Relaxed structures: Fm-3m Cu(111) on Pnnm CaBr2(010)

16 cells of Cu(111) on 3 of CaBr2(010), with [1-21] along [001]; the film is strained by −0.9% and −2.0% in the plane and +1.0% along its normal. The learned potential PET-MAD placed the film on the substrate, for up to three pairs of terminations. DFT then relaxed up to 6 Å on each side of the interface, with the rest of the substrate held and the rest of the film rigid, and the same atoms of each slab alone.

The interface (Br36Ca18Cu96), relaxed in r2SCAN+rVV10:
150
Lattice="4.3331 0 0 0 19.7867 0 0 0 44.8" pbc="T T F"
Br 0.006 4.556 6.629
Br 0.006 11.151 6.629
Br 0.006 17.747 6.629
Ca 2.171 3.348 7.94
Ca 2.171 9.943 7.94
Ca 2.171 16.539 7.94
Br 0.004 1.597 8.902
Br 0.004 8.193 8.902
Br 0.004 14.788 8.902
Br 2.168 4.977 10.269
Br 2.168 11.573 10.269
Br 2.168 18.169 10.269
Ca 0.002 6.592 11.296
Ca 0.002 13.187 11.296
Ca 0.002 19.783 11.296
Br 2.167 1.485 12.488
Br 2.167 8.081 12.488
Br 2.167 14.676 12.488
Br 0 4.783 13.537
Br 0 11.379 13.537
Br 0 17.974 13.537
Ca 2.167 3.298 14.736
Ca 2.167 9.893 14.736
Ca 2.167 16.489 14.736
Br 0 1.813 15.936
Br 0 8.408 15.936
Br 0 15.004 15.936
Br 2.167 5.11 16.985
Br 2.167 11.706 16.985
Br 2.167 18.301 16.985
Ca 0 0 18.185
Ca 0 6.596 18.185
Ca 0 13.191 18.185
Br 2.167 1.485 19.384
Br 2.167 8.081 19.384
Br 2.167 14.676 19.384
Br 0 4.783 20.433
Br 0 11.379 20.433
Br 0 17.974 20.433
Ca 2.178 3.289 21.61
Ca 2.155 9.884 21.612
Ca 2.175 16.481 21.614
Br 0.026 1.678 22.63
Br 4.309 8.275 22.638
Br 0.016 14.864 22.626
Br 2.072 5.13 23.885
Br 2.215 11.715 23.896
Br 2.261 18.328 23.889
Ca 0.051 13.223 25.049
Ca 0.107 0.04 25.053
Ca 4.23 6.62 25.054
Br 2.288 1.98 25.62
Br 2.068 8.554 25.631
Br 2.216 15.156 25.608
Cu 3.301 1.011 27.927
Cu 1.126 2.273 27.924
Cu 3.312 3.535 27.928
Cu 1.146 4.764 27.912
Cu 1.142 7.189 27.935
Cu 3.313 8.448 27.938
Cu 1.135 9.718 27.916
Cu 3.317 10.957 27.926
Cu 1.145 12.164 27.935
Cu 1.132 14.621 27.919
Cu 3.299 15.887 27.92
Cu 1.123 17.144 27.928
Cu 3.304 18.357 27.921
Cu 3.329 5.965 27.967
Cu 3.324 13.373 27.978
Cu 1.121 19.557 27.974
Cu 0.406 1.042 29.982
Cu 2.574 2.272 29.981
Cu 0.41 3.505 29.967
Cu 2.569 4.737 29.996
Cu 0.421 5.989 30.011
Cu 2.58 7.221 30.006
Cu 0.413 8.455 29.966
Cu 2.576 9.692 29.978
Cu 0.412 10.916 29.989
Cu 2.57 12.162 30.01
Cu 0.421 13.412 30.001
Cu 2.574 14.639 29.995
Cu 0.403 15.872 29.957
Cu 2.567 17.108 29.978
Cu 0.401 18.34 30.02
Cu 2.572 19.59 30.004
Cu 3.998 4.743 32.039
Cu 4.002 12.163 32.04
Cu 3.99 17.105 32.05
Cu 1.825 1.039 32.057
Cu 3.992 2.273 32.055
Cu 1.824 3.505 32.055
Cu 1.836 5.979 32.061
Cu 3.999 7.222 32.059
Cu 1.824 8.457 32.054
Cu 3.992 9.687 32.052
Cu 1.83 10.924 32.057
Cu 1.832 13.402 32.065
Cu 3.994 14.641 32.058
Cu 1.819 15.874 32.05
Cu 1.833 18.346 32.054
Cu 3.998 19.587 32.053
Cu 3.25 1.034 34.126
Cu 1.084 2.271 34.126
Cu 3.25 3.507 34.126
Cu 1.084 4.744 34.126
Cu 3.25 5.981 34.126
Cu 1.084 7.217 34.126
Cu 3.25 8.454 34.126
Cu 1.084 9.691 34.126
Cu 3.25 10.927 34.126
Cu 1.084 12.164 34.126
Cu 3.25 13.401 34.126
Cu 1.084 14.637 34.126
Cu 3.25 15.874 34.126
Cu 1.084 17.111 34.126
Cu 3.25 18.347 34.126
Cu 1.084 19.584 34.126
Cu 0.351 1.027 36.176
Cu 2.518 2.264 36.176
Cu 0.351 3.501 36.176
Cu 2.518 4.737 36.176
Cu 0.351 5.974 36.176
Cu 2.518 7.211 36.176
Cu 0.351 8.447 36.176
Cu 2.518 9.684 36.176
Cu 0.351 10.921 36.176
Cu 2.518 12.157 36.176
Cu 0.351 13.394 36.176
Cu 2.518 14.631 36.176
Cu 0.351 15.867 36.176
Cu 2.518 17.104 36.176
Cu 0.351 18.341 36.176
Cu 2.518 19.577 36.176
Cu 1.789 1.028 38.226
Cu 3.956 2.264 38.226
Cu 1.789 3.501 38.226
Cu 3.956 4.737 38.226
Cu 1.789 5.974 38.226
Cu 3.956 7.211 38.226
Cu 1.789 8.448 38.226
Cu 3.956 9.684 38.226
Cu 1.789 10.921 38.226
Cu 3.956 12.158 38.226
Cu 1.789 13.394 38.226
Cu 3.956 14.631 38.226
Cu 1.789 15.867 38.226
Cu 3.956 17.104 38.226
Cu 1.789 18.341 38.226
Cu 3.956 19.578 38.226

The strained slab of Fm-3m Cu(111) alone (Cu96), relaxed in r2SCAN+rVV10:
96
Lattice="4.3331 0 0 0 19.7867 0 0 0 24" pbc="T T F"
Cu 3.32 1.035 6.838
Cu 1.154 2.271 6.838
Cu 3.321 3.508 6.839
Cu 1.155 4.745 6.839
Cu 3.321 5.982 6.839
Cu 1.155 7.218 6.838
Cu 3.321 8.455 6.838
Cu 1.155 9.692 6.838
Cu 3.321 10.928 6.838
Cu 1.155 12.165 6.838
Cu 3.321 13.401 6.838
Cu 1.154 14.638 6.839
Cu 3.321 15.875 6.838
Cu 1.154 17.111 6.839
Cu 3.321 18.348 6.838
Cu 1.154 19.584 6.838
Cu 0.425 1.034 8.895
Cu 2.592 2.271 8.896
Cu 0.425 3.508 8.895
Cu 2.591 4.744 8.896
Cu 0.424 5.981 8.895
Cu 2.59 7.218 8.896
Cu 0.423 8.454 8.895
Cu 2.589 9.691 8.895
Cu 0.423 10.928 8.895
Cu 2.59 12.164 8.895
Cu 0.423 13.401 8.896
Cu 2.59 14.638 8.895
Cu 0.424 15.874 8.896
Cu 2.591 17.111 8.896
Cu 0.424 18.348 8.896
Cu 2.591 19.584 8.894
Cu 1.849 1.034 10.957
Cu 4.016 2.271 10.957
Cu 1.85 3.507 10.958
Cu 4.017 4.744 10.958
Cu 1.85 5.981 10.957
Cu 4.017 7.217 10.957
Cu 1.85 8.454 10.958
Cu 4.017 9.691 10.957
Cu 1.85 10.928 10.957
Cu 4.016 12.164 10.957
Cu 1.85 13.401 10.957
Cu 4.016 14.637 10.958
Cu 1.85 15.874 10.958
Cu 4.017 17.111 10.958
Cu 1.85 18.348 10.957
Cu 4.016 19.584 10.957
Cu 3.278 1.033 13.026
Cu 1.111 2.27 13.026
Cu 3.278 3.507 13.026
Cu 1.111 4.743 13.026
Cu 3.278 5.98 13.026
Cu 1.111 7.217 13.026
Cu 3.278 8.453 13.026
Cu 1.111 9.69 13.026
Cu 3.278 10.927 13.026
Cu 1.111 12.163 13.026
Cu 3.278 13.4 13.026
Cu 1.111 14.637 13.026
Cu 3.278 15.873 13.026
Cu 1.111 17.11 13.026
Cu 3.278 18.347 13.026
Cu 1.111 19.583 13.026
Cu 0.379 1.026 15.076
Cu 2.546 2.263 15.076
Cu 0.379 3.5 15.076
Cu 2.546 4.737 15.076
Cu 0.379 5.973 15.076
Cu 2.546 7.21 15.076
Cu 0.379 8.447 15.076
Cu 2.546 9.683 15.076
Cu 0.379 10.92 15.076
Cu 2.546 12.157 15.076
Cu 0.379 13.393 15.076
Cu 2.546 14.63 15.076
Cu 0.379 15.867 15.076
Cu 2.546 17.103 15.076
Cu 0.379 18.34 15.076
Cu 2.546 19.576 15.076
Cu 1.817 1.027 17.126
Cu 3.983 2.264 17.126
Cu 1.817 3.5 17.126
Cu 3.983 4.737 17.126
Cu 1.817 5.973 17.126
Cu 3.983 7.21 17.126
Cu 1.817 8.447 17.126
Cu 3.983 9.684 17.126
Cu 1.817 10.92 17.126
Cu 3.983 12.157 17.126
Cu 1.817 13.393 17.126
Cu 3.983 14.63 17.126
Cu 1.817 15.867 17.126
Cu 3.983 17.104 17.126
Cu 1.817 18.34 17.126
Cu 3.983 19.577 17.126
